Relaxed crystal structures

Ti2GeO6 (Pnnm), relaxed in r2SCAN:
{"group": "Pnnm", "cell": {"a": 13.66, "b": 4.545, "c": 2.922}, "sites": [["Ge", "2a", 0, 0, 0], ["Ti", "4g", 0.3362, 0.0017, 0], ["O", "4g", 0.0985, 0.2924, 0], ["O", "4g", 0.4369, 0.3072, 0], ["O", "4g", 0.2297, 0.6868, 0]]}

CaNb2O6 (P-31m), relaxed in r2SCAN:
{"group": "P-31m", "cell": {"a": 5.277, "c": 4.951}, "sites": [["Ca", "1a", 0, 0, 0], ["Nb", "2d", "1/3", "2/3", 0.5], ["O", "6k", 0.3693, 0, 0.2829]]}

CaNb2O6 (P-3), relaxed in r2SCAN+U:
{"group": "P-3", "cell": {"a": 5.281, "c": 4.957}, "sites": [["Ca", "1a", 0, 0, 0], ["Nb", "2d", "1/3", "2/3", 0.4537], ["O", "6g", 0.0044, 0.3709, 0.718]]}

CaNb2O6 (C2/m), relaxed in r2SCAN+U:
{"group": "C2/m", "cell": {"a": 9.99, "b": 3.816, "c": 7.229, "beta": 115.85}, "sites": [["Ca", "2a", 0, 0, 0], ["Nb", "4i", 0.8201, 0, 0.3695], ["O", "4i", 0.9818, 0, 0.3112], ["O", "4i", 0.6623, 0, 0.1197], ["O", "4i", 0.2994, 0, 0.432]]}
